Relaxed structures: Pnma LaAsTe(100) on I-42d CuInS2(110)

3 cells of LaAsTe(100) on 3 of CuInS2(110), with [011] along [001]; the film is strained by +3.7% and −4.0% in the plane and +0.4% along its normal. The learned potential PET-MAD placed the film on the substrate, for up to three pairs of terminations. DFT then relaxed up to 6 Å on each side of the interface, with the rest of the substrate held and the rest of the film rigid, and the same atoms of each slab alone.

The interface (36 As, 36 Cu, 36 In, 36 La, 72 S and 36 Te atoms), relaxed in r2SCAN+rVV10:
252
Lattice="-9.0945 6.3681 0 -2.1414 -12.7362 0 0 0 60.48" pbc="T T F"
S -10.19 -2.599 6.949
S -3.413 -2.599 6.949
S -5.731 3.769 6.949
S -3.217 -11.893 7.072
S -5.534 -5.525 7.072
S -7.852 0.843 7.072
Cu -2.995 -9.752 7.749
In -7.569 -6.739 7.681
Cu -5.313 -3.384 7.749
In -9.886 -0.371 7.681
In -3.109 -0.371 7.681
Cu -7.631 2.984 7.749
Cu -6.86 -9.424 8.931
Cu -9.178 -3.056 8.931
Cu -2.401 -3.056 8.931
S -4.576 -8.82 9.018
S -6.894 -2.452 9.018
S -9.212 3.916 9.018
In -11.169 -6.338 9.098
In -4.392 -6.338 9.098
In -6.71 0.03 9.098
S -8.906 -5.392 9.238
S -2.13 -5.392 9.238
S -4.447 0.976 9.238
S -7.78 -8.672 10.923
S -10.098 -2.304 10.923
S -3.321 -2.304 10.923
In -3.325 -9.557 11.032
Cu -7.829 -6.369 11.032
In -5.642 -3.189 11.032
Cu -10.147 -0.001 11.032
Cu -3.37 -0.001 11.032
In -7.96 3.179 11.032
S -5.645 -5.664 11.157
S -7.963 0.704 11.157
S -1.186 0.704 11.157
S -9.049 -5.665 12.869
S -2.272 -5.665 12.869
S -4.59 0.704 12.869
Cu -4.459 -6.368 12.982
In -9.006 -3.184 12.982
In -2.229 -3.184 12.982
Cu -6.777 0 12.982
Cu 0 0 12.982
In -4.547 3.184 12.982
S -4.372 -8.664 13.095
S -6.69 -2.296 13.095
S -9.008 4.072 13.095
S -3.213 -11.848 14.813
S -5.531 -5.48 14.813
S -7.849 0.888 14.813
Cu -3.3 -9.552 14.925
In -7.847 -6.368 14.925
In -1.071 -6.368 14.925
Cu -5.618 -3.184 14.925
In -3.388 0 14.925
Cu -7.936 3.184 14.925
S -10.208 -2.481 15.038
S -3.431 -2.48 15.038
S -5.749 3.888 15.038
S -4.502 -8.849 16.756
S -6.819 -2.481 16.756
S -9.137 3.888 16.756
In -4.459 -6.368 16.869
Cu -9.006 -3.184 16.869
Cu -2.229 -3.184 16.869
In -6.777 0 16.869
In 0 0 16.869
Cu -4.547 3.184 16.869
S -8.919 -5.48 16.982
S -2.143 -5.48 16.982
S -4.46 0.888 16.982
S -7.761 -8.664 18.7
S -10.078 -2.296 18.7
S -3.302 -2.296 18.7
In -3.3 -9.552 18.812
Cu -7.847 -6.368 18.812
Cu -1.071 -6.368 18.812
In -5.618 -3.184 18.812
Cu -3.388 0 18.812
In -7.936 3.184 18.812
S -5.661 -5.665 18.925
S -7.978 0.704 18.925
S -1.202 0.704 18.925
S -9.049 -5.665 20.643
S -2.272 -5.665 20.643
S -4.59 0.704 20.643
Cu -4.459 -6.368 20.756
In -9.006 -3.184 20.756
In -2.229 -3.184 20.756
Cu -6.777 0 20.756
Cu 0 0 20.756
In -4.547 3.184 20.756
S -4.372 -8.664 20.869
S -6.69 -2.296 20.869
S -9.008 4.072 20.869
S -3.213 -11.848 22.587
S -5.531 -5.48 22.587
S -7.849 0.888 22.587
Cu -3.3 -9.552 22.7
In -7.847 -6.368 22.7
In -1.071 -6.368 22.7
Cu -5.618 -3.184 22.7
In -3.388 0 22.7
Cu -7.936 3.184 22.7
S -10.208 -2.481 22.812
S -3.431 -2.48 22.812
S -5.749 3.888 22.812
S -9.207 3.87 24.445
S -4.537 -8.764 24.494
S -6.833 -2.539 24.528
In -6.737 -0.064 24.565
In -9.061 6.336 24.597
In -4.511 -6.3 24.719
S -2.207 -5.385 24.685
Cu -9.026 -3.222 24.668
Cu -4.554 3.179 24.666
S -8.869 -5.522 24.779
Cu -2.359 -3.058 24.826
S -4.468 0.875 24.754
Cu -1.117 -6.514 26.257
S -1.435 0.825 26.426
In -7.883 3.147 26.428
In -3.257 -9.452 26.507
S -7.711 -8.662 26.536
S -8.008 0.684 26.547
S -10.011 -2.389 26.571
Cu -3.519 -0.18 26.605
Cu -7.752 -6.348 26.701
In -5.734 -3.074 26.685
S -3.384 -2.429 26.792
S -5.556 -5.627 26.993
Cu -10.973 -6.318 27.553
Cu -6.575 -0.165 28.046
S -9.439 4.237 27.97
S -9.074 -5.584 28.345
S -1.796 -5.967 28.353
S -4.633 0.853 28.371
In -6.538 -9.412 28.632
Cu -4.013 -6.482 28.553
S -4.175 -8.778 28.673
S -7.09 -2.247 28.688
In -9.603 -1.616 29.141
La -2.409 -3.474 29.54
La -6.854 -5.004 29.92
La -8.003 5.143 30.121
In -4.364 -0.055 30.639
As -4.998 -2.558 31.022
Te -7.26 -8.195 31.088
Te -3.956 -5.926 31.162
Te -8.804 2.235 31.21
As -1.796 -0.802 31.327
As -9.799 -4.848 31.551
Te -9.168 -1.365 32.093
As -3.147 -2.481 32.638
Te -4.085 -9.756 32.777
Te -5.506 0.939 32.931
As -8.904 6.108 32.871
As -7.787 -4.743 32.971
La -1.733 -5.125 33.55
La -5.513 -7.078 33.645
La -7.202 3.472 33.683
La -6.432 -1.906 33.958
La -10.36 -3.688 34.18
La -2.63 0.271 34.208
Te -8.415 -6.462 35.011
As -6.294 -9.77 35.082
Te -4.675 -4.371 35.133
As -2.761 -7.618 35.248
Te -0.904 -2.361 35.21
As -8.03 0.762 35.21
Te -2.911 -11.367 36.584
As -4.947 -8.064 36.552
As -1.202 -5.942 36.552
Te -8.26 -2.876 36.584
Te -4.515 -0.754 36.584
As -6.551 2.549 36.552
La -6.583 -5.482 37.636
La -2.838 -3.36 37.636
La -8.187 5.131 37.636
La -2.034 -8.663 38.069
La -7.383 -0.172 38.069
La -3.638 1.951 38.069
Te -7.46 -8.183 39.122
Te -3.715 -6.06 39.122
Te -9.064 2.431 39.122
As -9.499 -4.881 39.151
As -5.754 -2.759 39.151
As -2.009 -0.636 39.151
Te -3.931 -9.666 40.549
As -7.245 -4.475 40.518
As -3.5 -2.352 40.518
Te -9.28 -1.175 40.549
Te -5.535 0.948 40.549
As -8.849 6.138 40.518
La -5.612 -7.061 41.602
La -1.866 -4.938 41.602
La -7.215 3.553 41.602
La -10.159 -3.877 42.035
La -6.414 -1.755 42.035
La -2.669 0.368 42.035
As -2.698 -7.66 43.116
Te -8.477 -6.481 43.087
Te -4.732 -4.358 43.087
Te -0.986 -2.236 43.087
As -8.047 0.831 43.116
As -4.302 2.953 43.116
Te -2.911 -11.367 44.515
As -4.947 -8.064 44.483
As -1.202 -5.942 44.483
Te -8.26 -2.876 44.515
Te -4.515 -0.754 44.515
As -6.551 2.549 44.483
La -6.583 -5.482 45.566
La -2.838 -3.36 45.566
La -8.187 5.131 45.566
La -2.034 -8.663 46
La -7.383 -0.172 46
La -3.638 1.951 46
Te -7.46 -8.183 47.052
Te -3.715 -6.06 47.052
As -9.499 -4.881 47.082
As -5.754 -2.759 47.082
As -2.009 -0.636 47.082
Te -9.064 2.431 47.052
As -7.248 -4.512 48.42
As -3.503 -2.39 48.42
As -8.852 6.101 48.42
Te -3.902 -9.726 48.53
Te -9.251 -1.235 48.53
Te -5.506 0.887 48.53
La -5.634 -7.034 49.522
La -1.889 -4.911 49.522
La -7.238 3.58 49.522
La -10.104 -4.028 49.952
La -6.359 -1.906 49.952
La -2.614 0.217 49.952
Te -8.436 -6.521 50.925
Te -4.691 -4.399 50.925
Te -0.946 -2.276 50.925
As -2.67 -7.672 50.957
As -8.019 0.818 50.957
As -4.273 2.941 50.957
As -4.868 -8.067 52.341
As -1.123 -5.944 52.341
As -6.472 2.546 52.341
Te -2.859 -11.546 52.657
Te -8.208 -3.055 52.657
Te -4.463 -0.932 52.657
La -2.027 -8.68 53.478
La -7.377 -0.189 53.478
La -3.631 1.934 53.478

The strained slab of Pnma LaAsTe(100) alone (36 As, 36 La and 36 Te atoms), relaxed in r2SCAN+rVV10:
108
Lattice="-9.0945 6.3681 0 -2.1414 -12.7362 0 0 0 38.4" pbc="T T F"
La -2.717 -3.382 7.472
La -8.123 5.132 7.583
La -6.567 -5.072 7.943
Te -7.375 -8.136 8.448
Te -8.929 2.286 8.449
Te -3.687 -6.148 8.48
As -5.297 -2.41 8.501
As -1.92 -0.548 8.704
As -9.64 -4.852 8.889
As -3.366 -2.277 10.017
Te -3.988 -9.74 10.056
Te -9.183 -1.169 10.153
Te -5.496 0.931 10.241
As -8.929 6.106 10.164
As -7.758 -4.718 10.566
La -5.499 -7.24 11.119
La -1.824 -5.041 11.096
La -7.192 3.419 11.07
La -6.416 -1.799 11.503
La -10.383 -3.69 11.613
La -2.692 0.407 11.591
Te -8.398 -6.522 12.446
Te -4.718 -4.397 12.538
Te -0.939 -2.271 12.551
As -8.082 0.768 12.56
As -4.423 2.857 12.554
As -2.766 -7.61 12.701
Te -2.923 -11.34 14.023
As -4.96 -8.038 13.991
As -1.214 -5.915 13.991
Te -8.273 -2.85 14.023
Te -4.527 -0.727 14.023
As -6.564 2.576 13.991
La -6.595 -5.456 15.074
La -2.85 -3.333 15.074
La -8.199 5.158 15.074
La -2.046 -8.636 15.507
La -7.395 -0.145 15.507
La -3.65 1.977 15.507
Te -7.472 -8.156 16.56
Te -3.727 -6.034 16.56
As -9.511 -4.855 16.589
As -5.766 -2.732 16.589
As -2.021 -0.609 16.589
Te -9.076 2.457 16.56
Te -3.943 -9.639 17.987
As -7.257 -4.448 17.956
As -3.512 -2.326 17.956
Te -9.292 -1.149 17.987
Te -5.547 0.974 17.987
As -8.861 6.165 17.956
La -5.624 -7.034 19.04
La -1.879 -4.911 19.04
La -7.228 3.579 19.04
La -10.172 -3.851 19.473
La -6.426 -1.728 19.473
La -2.681 0.395 19.473
Te -8.489 -6.454 20.525
Te -4.744 -4.332 20.525
Te -0.999 -2.209 20.525
As -2.71 -7.633 20.554
As -8.059 0.857 20.554
As -4.314 2.98 20.554
As -4.96 -8.038 21.921
As -1.214 -5.915 21.921
As -6.564 2.576 21.921
Te -2.923 -11.34 21.953
Te -8.273 -2.85 21.953
Te -4.527 -0.727 21.953
La -6.595 -5.456 23.005
La -2.85 -3.333 23.005
La -8.199 5.158 23.005
La -2.046 -8.636 23.438
La -7.395 -0.145 23.438
La -3.65 1.977 23.438
Te -7.472 -8.156 24.49
Te -3.727 -6.034 24.49
As -9.511 -4.855 24.52
As -5.766 -2.732 24.52
As -2.021 -0.609 24.52
Te -9.076 2.457 24.49
As -7.26 -4.486 25.858
As -3.515 -2.363 25.858
As -8.864 6.128 25.858
Te -3.914 -9.7 25.968
Te -9.263 -1.209 25.968
Te -5.518 0.914 25.968
La -5.646 -7.007 26.96
La -1.901 -4.884 26.96
La -7.25 3.606 26.96
La -10.116 -4.002 27.39
La -6.371 -1.879 27.39
La -2.626 0.244 27.39
As -2.682 -7.646 28.395
Te -8.449 -6.495 28.363
Te -4.703 -4.372 28.363
Te -0.958 -2.249 28.363
As -8.031 0.845 28.395
As -4.286 2.968 28.395
As -4.88 -8.04 29.779
As -1.135 -5.918 29.779
As -6.484 2.573 29.779
Te -2.871 -11.519 30.095
Te -8.22 -3.028 30.095
Te -4.475 -0.906 30.095
La -2.04 -8.653 30.916
La -7.389 -0.162 30.916
La -3.644 1.961 30.916
